Relaxed crystal structures

Fe6Ga (R-3m), relaxed in r2SCAN:
{"group": "R-3m", "cell": {"a": 4.074, "c": 17.418}, "sites": [["Fe", "6c", 0, 0, 0.1444], ["Fe", "6c", 0, 0, 0.2828], ["Fe", "6c", 0, 0, 0.4275], ["Ga", "3a", 0, 0, 0]]}

Fe6Ga (C2/m), relaxed in r2SCAN:
{"group": "C2/m", "cell": {"a": 8.611, "b": 4.073, "c": 4.791, "beta": 95.62}, "sites": [["Ga", "2a", 0, 0, 0], ["Fe", "4i", 0.1451, 0, 0.5663], ["Fe", "4i", 0.2906, 0, 0.1441], ["Fe", "4i", 0.426, 0, 0.7083]]}

Mn3Fe3Ga2 (Pmmm), relaxed in r2SCAN:
{"group": "Pmmm", "cell": {"a": 3.623, "b": 3.679, "c": 7.839}, "sites": [["Mn", "1a", 0, 0, 0], ["Mn", "2r", 0, 0.5, 0.2541], ["Fe", "1c", 0, 0, 0.5], ["Fe", "1f", 0.5, 0.5, 0], ["Fe", "1h", 0.5, 0.5, 0.5], ["Ga", "2s", 0.5, 0, 0.2519]]}

Fe3Co4Ga (P4/mmm), relaxed in r2SCAN:
{"group": "P4/mmm", "cell": {"a": 4.016, "c": 5.69}, "sites": [["Fe", "1a", 0, 0, 0], ["Fe", "1b", 0, 0, 0.5], ["Fe", "1c", 0.5, 0.5, 0], ["Co", "4i", 0, 0.5, 0.2435], ["Ga", "1d", 0.5, 0.5, 0.5]]}

MnFe6Ga6 (Immm), relaxed in r2SCAN:
{"group": "Immm", "cell": {"a": 4.951, "b": 8.422, "c": 8.55}, "sites": [["Mn", "2a", 0, 0, 0], ["Fe", "4h", 0, 0.2536, 0.5], ["Fe", "8k", 0.25, 0.25, 0.25], ["Ga", "4g", 0, 0.3086, 0], ["Ga", "4i", 0, 0, 0.3364], ["Ga", "4j", 0.5, 0, 0.1699]]}

MnFe6Ga6 (R-3m), relaxed in r2SCAN:
{"group": "R-3m", "cell": {"a": 12.625, "c": 7.653}, "sites": [["Mn", "3a", 0, 0, 0], ["Mn", "3b", 0, 0, 0.5], ["Fe", "18h", 0.0753, 0.9247, 0.2545], ["Fe", "18h", 0.8847, 0.1153, 0.4216], ["Ga", "18h", 0.8842, 0.1158, 0.0755], ["Ga", "18f", 0.3835, 0, 0]]}

Fe6Ga2Al (C2/m), relaxed in r2SCAN:
{"group": "C2/m", "cell": {"a": 4.493, "b": 13.126, "c": 4.317, "beta": 117.72}, "sites": [["Fe", "4i", 0.3528, 0, 0.1753], ["Fe", "8j", 0.1578, 0.3318, 0.3321], ["Ga", "4g", 0, 0.1601, 0], ["Al", "2c", 0, 0, 0.5]]}

Fe6Ga2Al (C2/m), relaxed in r2SCAN:
{"group": "C2/m", "cell": {"a": 8.758, "b": 3.261, "c": 16.254, "beta": 104.21}, "sites": [["Fe", "2a", 0, 0, 0], ["Fe", "2d", 0, 0.5, 0.5], ["Fe", "4i", 0.0503, 0, 0.3892], ["Fe", "4i", 0.1663, 0, 0.1668], ["Fe", "4i", 0.2821, 0, 0.9444], ["Fe", "4i", 0.3323, 0, 0.3334], ["Fe", "4i", 0.3853, 0, 0.7219], ["Ga", "4i", 0.1106, 0, 0.7725], ["Ga", "4i", 0.4434, 0, 0.106], ["Al", "4i", 0.2231, 0, 0.5604]]}

Fe7Ga6 (R-3m), relaxed in r2SCAN:
{"group": "R-3m", "cell": {"a": 12.541, "c": 7.664}, "sites": [["Fe", "3a", 0, 0, 0], ["Fe", "3b", 0, 0, 0.5], ["Fe", "18h", 0.0725, 0.9275, 0.2534], ["Fe", "18h", 0.8851, 0.1149, 0.418], ["Ga", "18h", 0.8835, 0.1165, 0.0729], ["Ga", "18f", 0.3868, 0, 0]]}
